Relaxed point defects in LuGaO3 (P63cm)

Each is one defect in a periodic cell, named by the atoms that it adds and removes. Nearby atoms may have rearranged, and its site needn't be the most stable one. Unless it was free, the lattice is the bulk crystal's, which may come from another functional.

One interstitial F atom (FGa18Lu18O54, charge +1), loosely relaxed in r2SCAN:
91
Lattice="8.9003 5.1386 0 0 10.2771 0 0 0 11.6142" pbc="T T T"
Lu 2.986 5.139 0.011
Lu 8.89 8.592 0.072
Lu 2.988 8.535 0.389
Lu 0.028 6.842 0.483
Lu 5.946 6.847 0.515
Lu 2.989 11.983 0.513
Lu 5.941 13.692 0.451
O 1.831 10.223 1.19
O 7.804 10.163 1.234
O 1.957 3.552 1.269
O 4.789 5.107 1.289
O 2.108 6.727 1.287
O 8.076 6.797 1.259
O 4.999 8.707 1.287
O 5.056 11.828 1.281
O 7.995 13.859 1.272
O 0.016 6.822 2.883
O 5.948 6.838 2.92
O 2.959 11.919 2.943
O 5.937 13.674 2.935
O 2.961 8.568 2.983
Ga 1.986 10.225 3.018
Ga 2 3.416 3.134
Ga 7.928 6.835 3.118
Ga 7.903 10.269 3.101
Ga 7.903 13.622 3.136
Ga 4.967 5.12 3.178
Ga 1.989 6.842 3.172
Ga 4.941 8.541 3.178
Ga 4.969 11.958 3.161
O 0.012 3.418 3.31
O 2.978 5.132 3.439
O 0.095 10.21 3.431
O 5.934 10.24 3.43
O 2.068 3.245 5.029
O 7.774 6.836 5.004
F 2.3 10.179 4.968
O 8.022 10.41 4.991
O 4.9 12.109 5.036
O 7.792 13.429 5.004
O 5.131 5.127 5.056
O 1.894 6.979 5.062
O 4.879 8.393 5.073
Lu 8.898 8.596 5.739
Lu 8.743 15.243 5.694
Lu 2.989 5.14 5.79
Lu 5.949 10.259 5.799
Lu 5.971 6.843 6.301
Lu 2.996 8.497 6.342
Lu 8.899 11.932 6.324
Lu 3.139 12.076 6.306
Lu 5.947 13.679 6.281
O 1.217 1.056 6.693
O 1.095 5.002 7.048
O 0.912 8.666 7.035
O 6.995 8.714 7.036
O 3.93 3.611 7.111
O 7.108 5.081 7.072
O 3.885 6.682 7.096
O 4.131 10.256 7.069
O 6.819 11.837 7.102
O 0.486 2.1 7.398
O 2.951 1.737 8.71
O 0.014 6.844 8.713
O 5.967 6.845 8.69
O 2.982 8.547 8.748
O 5.955 13.705 8.787
Ga 6.948 8.573 8.935
Ga 3.984 3.441 9.008
Ga 1.006 5.143 8.95
Ga 6.948 5.142 8.981
Ga 3.995 6.83 8.992
Ga 0.996 8.56 8.952
Ga 3.958 10.277 8.966
Ga 6.936 11.983 8.991
Ga 1.033 1.757 9.126
O 2.988 5.128 9.242
O 0.038 10.295 9.23
O 5.938 10.273 9.224
O 8.888 8.643 9.271
O 1.058 8.407 10.832
O 6.851 8.379 10.838
O 3.797 10.298 10.836
O 1.162 1.753 10.933
O 4.026 3.262 10.879
O 6.77 5.153 10.861
O 0.921 5.285 10.858
O 4.078 6.959 10.856
O 7.028 12.102 10.87
Lu 5.922 10.255 11.584
Lu 8.899 15.386 11.588

One interstitial F atom (FGa18Lu18O54, charge +3), loosely relaxed in r2SCAN:
91
Lattice="8.9003 5.1386 0 0 10.2771 0 0 0 11.6142" pbc="T T T"
Lu 2.987 1.736 0.41
Lu 0.01 3.433 0.438
Lu 5.937 6.851 0.46
Lu 2.991 8.554 0.451
Lu 8.898 11.977 0.504
Lu 5.945 13.703 0.461
O 1.824 10.289 1.157
O 2.07 3.577 1.262
O 4.781 5.133 1.282
O 2.083 6.713 1.298
O 8.009 6.71 1.258
O 5.031 8.721 1.267
O 7.727 10.261 1.258
O 5.033 11.842 1.262
O 8.005 13.867 1.285
O 0.011 3.437 2.941
O 5.937 6.866 2.926
O 2.957 11.981 2.903
O 2.949 8.625 2.982
Ga 1.971 10.312 2.984
O 8.896 11.978 2.96
O 5.941 13.695 2.955
Ga 7.909 6.886 3.13
Ga 7.899 10.265 3.135
Ga 1.987 3.429 3.153
Ga 4.959 5.148 3.17
Ga 1.979 6.866 3.176
Ga 4.955 8.576 3.151
Ga 4.937 11.996 3.159
Ga 7.914 13.697 3.157
O 0.082 10.304 3.439
O 5.931 10.281 3.448
O 2.964 5.152 3.466
F 2.253 10.408 4.916
O 1.915 3.261 5.044
O 7.818 7.021 5.013
O 4.877 8.417 5.047
O 8.073 10.282 5.024
O 7.873 13.603 5.042
O 5.135 5.149 5.051
O 1.899 7.057 5.069
O 4.841 12.138 5.053
Lu 8.816 5.226 5.714
Lu 2.981 5.134 5.779
Lu 5.929 10.291 5.78
Lu 8.893 8.606 6.201
Lu 8.875 11.929 6.193
Lu 3.008 1.775 6.337
Lu 5.953 6.849 6.279
Lu 3.089 8.487 6.263
Lu 5.951 13.709 6.264
O 0.86 1.684 7.054
O 3.892 3.595 7.079
O 1.157 5.137 7.053
O 7.136 5.151 7.057
O 3.898 6.689 7.079
O 6.858 8.717 7.061
O 1.523 9.804 7.099
O 4.145 10.267 7.059
O 6.856 11.846 7.055
O 0.754 8.613 7.249
O 2.97 1.722 8.721
O 0.014 6.825 8.749
O 5.951 6.841 8.728
O 5.958 13.708 8.718
O 0.006 3.425 8.75
O 2.949 8.504 8.759
Ga 0.997 1.702 8.977
Ga 3.984 3.438 8.979
Ga 1.002 5.131 8.967
Ga 6.938 5.128 8.972
Ga 3.979 6.828 8.988
Ga 6.922 8.561 8.964
Ga 3.942 10.258 8.955
Ga 6.933 11.989 8.966
Ga 1.009 8.48 9.15
O 2.975 5.137 9.246
O 5.935 10.281 9.222
O 0.021 10.25 9.271
O 1.074 1.874 10.843
O 4.063 3.294 10.849
O 7.007 8.417 10.844
O 3.792 10.27 10.828
O 6.747 5.139 10.854
O 0.832 5.15 10.858
O 4.056 6.988 10.865
O 7.023 12.139 10.852
O 1.066 8.393 10.956
Lu 2.975 5.144 11.602
Lu 8.887 5.153 11.581
Lu 5.936 10.284 11.568

One interstitial F atom (FGa18Lu18O54, charge +2, atomic moments summing to 0.9 μB), loosely relaxed in r2SCAN:
91
Lattice="8.9003 5.1386 0 0 10.2771 0 0 0 11.6142" pbc="T T T"
Lu 2.988 1.734 0.416
Lu 0.006 3.436 0.446
Lu 5.94 6.852 0.463
Lu 2.997 8.552 0.455
Lu 8.899 11.976 0.506
Lu 5.943 13.705 0.468
O 1.825 10.288 1.161
O 2.07 3.572 1.273
O 4.782 5.136 1.285
O 2.079 6.709 1.297
O 8.012 6.708 1.268
O 5.037 8.722 1.269
O 7.728 10.268 1.262
O 5.032 11.842 1.266
O 8.008 13.867 1.291
O 5.941 6.865 2.938
O 2.953 11.973 2.93
O 0.005 3.441 2.955
O 2.95 8.617 2.964
Ga 1.976 10.302 2.984
O 8.899 11.979 2.968
O 5.944 13.695 2.962
Ga 7.909 6.891 3.135
Ga 4.953 8.572 3.15
Ga 7.9 10.269 3.135
Ga 1.981 3.428 3.158
Ga 4.957 5.145 3.168
Ga 1.979 6.869 3.173
Ga 4.941 11.993 3.156
Ga 7.915 13.693 3.157
O 0.091 10.303 3.445
O 2.956 5.155 3.468
O 5.933 10.277 3.454
F 2.279 10.35 4.921
O 5.13 5.148 5.049
O 7.823 7.011 5.02
O 4.863 8.414 5.045
O 8.071 10.285 5.028
O 7.87 13.592 5.044
O 1.911 3.255 5.052
O 1.893 7.063 5.071
O 4.844 12.14 5.051
Lu 8.805 5.204 5.703
Lu 2.978 5.139 5.772
Lu 5.928 10.285 5.78
Lu 8.881 8.617 6.212
Lu 8.866 11.921 6.197
Lu 3.03 1.787 6.338
Lu 5.951 6.849 6.281
Lu 3.082 8.491 6.265
Lu 5.949 13.71 6.262
O 0.854 1.666 7.061
O 3.89 3.6 7.078
O 1.158 5.14 7.051
O 7.139 5.147 7.056
O 3.893 6.69 7.077
O 6.848 8.717 7.059
O 1.54 9.86 7.118
O 4.142 10.268 7.06
O 6.85 11.846 7.055
O 0.785 8.651 7.23
O 2.963 1.722 8.716
O 0.014 3.423 8.724
O 0.02 6.843 8.717
O 5.949 6.839 8.718
O 2.949 8.503 8.748
O 5.952 13.712 8.71
Ga 0.995 1.708 8.994
Ga 3.979 3.436 8.98
Ga 0.998 5.13 8.964
Ga 6.934 5.13 8.974
Ga 3.98 6.826 8.989
Ga 6.928 8.563 8.959
Ga 3.944 10.262 8.957
Ga 6.931 11.994 8.963
Ga 1.012 8.479 9.148
O 2.972 5.135 9.238
O 5.938 10.283 9.217
O 0.022 10.246 9.263
O 1.071 1.875 10.848
O 4.061 3.291 10.844
O 6.749 5.14 10.848
O 0.827 5.153 10.847
O 7.012 8.417 10.834
O 3.79 10.268 10.821
O 7.028 12.145 10.842
O 4.055 6.986 10.859
O 1.067 8.393 10.951
Lu 2.972 5.141 11.603
Lu 8.886 5.153 11.584
Lu 5.937 10.283 11.564

One O vacancy (Ga18Lu18O53), loosely relaxed in r2SCAN:
89
Lattice="8.9003 5.1386 0 0 10.2771 0 0 0 11.6142" pbc="T T T"
Lu 0.03 10.276 0.033
Lu 0 3.425 0.469
Lu 0 6.849 0.469
Lu 5.936 6.852 0.476
Lu 2.963 8.576 0.543
Lu 2.964 11.976 0.543
Lu 5.936 13.7 0.475
O 2.044 3.593 1.272
O 4.777 5.137 1.283
O 2.043 6.683 1.271
O 7.995 6.717 1.279
O 5.059 8.72 1.277
O 7.743 10.275 1.279
O 5.059 11.832 1.277
O 7.995 13.833 1.279
O 1.817 10.277 1.413
O 3.034 1.816 2.943
O 3.032 8.458 2.941
O 0.001 3.424 2.961
O 5.934 3.428 2.951
O 0.001 6.847 2.961
O 5.933 6.846 2.951
Ga 1.983 3.434 3.173
Ga 4.954 5.137 3.179
Ga 1.982 6.84 3.172
Ga 7.898 6.856 3.181
Ga 4.957 8.545 3.178
Ga 7.919 10.275 3.179
Ga 4.958 12.007 3.178
Ga 7.898 13.694 3.182
Ga 2.031 10.276 3.418
O 2.972 5.137 3.459
O 8.765 5.136 3.488
O 5.937 10.275 3.468
O 1.892 3.29 5.067
O 5.114 5.137 5.069
O 1.893 6.987 5.067
O 7.807 7.024 5.078
O 4.87 8.411 5.074
O 8.082 10.276 5.071
O 4.87 12.139 5.074
O 7.807 13.527 5.079
Lu 2.964 5.138 5.786
Lu 8.842 5.138 5.776
Lu 5.929 10.276 5.794
Lu 2.988 1.765 6.289
Lu -0.001 6.853 6.282
Lu 5.934 6.853 6.291
Lu 2.989 8.509 6.291
Lu 8.899 8.561 6.284
Lu 5.934 13.699 6.291
O 0.934 1.524 7.048
O 0.936 8.752 7.047
O 4.06 10.277 7.043
O 3.863 3.571 7.096
O 1.165 5.138 7.092
O 7.104 5.135 7.089
O 3.862 6.702 7.098
O 6.83 8.716 7.099
O 6.83 11.835 7.1
O 2.974 1.718 8.738
O 0.014 3.397 8.73
O 0.014 6.881 8.729
O 2.974 8.559 8.738
O 5.932 3.438 8.751
O 5.932 6.838 8.75
Ga 1.002 1.701 8.981
Ga 3.962 3.422 9.006
Ga 0.993 5.138 8.974
Ga 6.928 5.138 8.999
Ga 3.962 6.854 9.006
Ga 1.003 8.576 8.981
Ga 6.924 8.555 8.981
Ga 3.932 10.277 8.986
Ga 6.924 11.998 8.982
O 5.904 10.277 9.243
O 2.979 5.138 9.265
O 0.01 10.277 9.257
O 0.811 5.137 10.839
O 7.011 8.418 10.847
O 7.011 12.132 10.848
O 1.093 1.843 10.872
O 4.038 3.269 10.877
O 6.775 5.137 10.873
O 4.039 7.006 10.877
O 1.093 8.432 10.872
O 3.761 10.276 10.877
Lu 2.965 5.138 11.605
Lu 5.926 10.276 11.59

One O vacancy (Ga18Lu18O53, charge +1, atomic moments summing to 0.6 μB), loosely relaxed in r2SCAN:
89
Lattice="8.9003 5.1386 0 0 10.2771 0 0 0 11.6142" pbc="T T T"
Lu 2.969 5.159 0.007
Lu 0.01 10.274 0.007
Lu 5.919 10.277 0.005
Lu 8.899 8.568 0.165
Lu 5.933 3.429 0.457
Lu 0.005 6.859 0.508
Lu 5.929 6.861 0.508
Lu 2.969 8.57 0.489
Lu 2.968 11.99 0.508
O 1.908 3.572 1.317
O 4.769 5.123 1.285
O 2.066 6.71 1.304
O 8.067 6.846 1.317
O 5.03 8.719 1.304
O 7.823 10.153 1.315
O 1.806 10.28 1.304
O 5.051 11.851 1.286
O 7.983 13.871 1.286
O 5.923 6.823 2.94
O 3.002 12.003 2.938
O 8.878 12.019 2.94
O 5.934 3.43 2.954
O 2.967 8.569 2.964
Ga 2.067 3.432 3.174
Ga 4.956 5.128 3.188
Ga 7.868 6.782 3.176
Ga 1.975 6.863 3.186
Ga 4.941 8.566 3.187
Ga 1.984 10.282 3.186
Ga 7.871 10.351 3.175
Ga 4.954 12.01 3.186
Ga 7.894 13.705 3.187
O 2.997 5.143 3.458
O 5.921 10.308 3.461
O 8.883 15.396 3.459
O 1.857 3.284 5.023
O 7.844 7.034 5.025
O 8.098 10.253 5.026
O 5.122 5.141 5.072
O 1.886 6.993 5.058
O 4.873 8.422 5.058
O 2.141 10.296 5.057
O 4.858 12.151 5.07
O 7.821 13.556 5.071
Lu -0.001 0 5.802
Lu 2.971 5.147 5.802
Lu 5.927 10.286 5.802
Lu 0 3.43 6.291
Lu 5.934 3.43 6.304
Lu 0 6.866 6.288
Lu 5.927 6.853 6.287
Lu 2.967 8.571 6.278
Lu 2.974 11.992 6.287
O 0.895 1.584 7.088
O 3.862 3.581 7.094
O 1.151 5.129 7.087
O 7.098 5.15 7.095
O 3.864 6.714 7.089
O 0.911 8.722 7.089
O 6.854 8.718 7.086
O 4.124 10.276 7.088
O 6.84 11.839 7.095
O 0.003 6.87 8.741
O 5.924 6.853 8.74
O 2.977 11.99 8.741
O 5.933 3.432 8.787
O 2.968 8.571 8.77
O 0.001 3.431 8.867
Ga 1.007 1.69 8.967
Ga 3.952 3.427 8.995
Ga 1.004 5.173 8.966
Ga 6.921 5.15 8.995
Ga 3.959 6.864 8.995
Ga 0.994 8.565 8.994
Ga 6.89 8.57 8.965
Ga 3.951 10.283 8.994
Ga 6.929 11.995 8.994
O 2.976 5.149 9.266
O -0.001 10.273 9.267
O 5.926 10.291 9.265
O 1.126 1.803 10.843
O 0.847 5.219 10.842
O 6.926 8.408 10.84
O 4.003 3.286 10.887
O 6.771 5.175 10.887
O 4.044 6.994 10.885
O 1.065 8.425 10.885
O 3.791 10.29 10.884
O 7.026 12.11 10.886
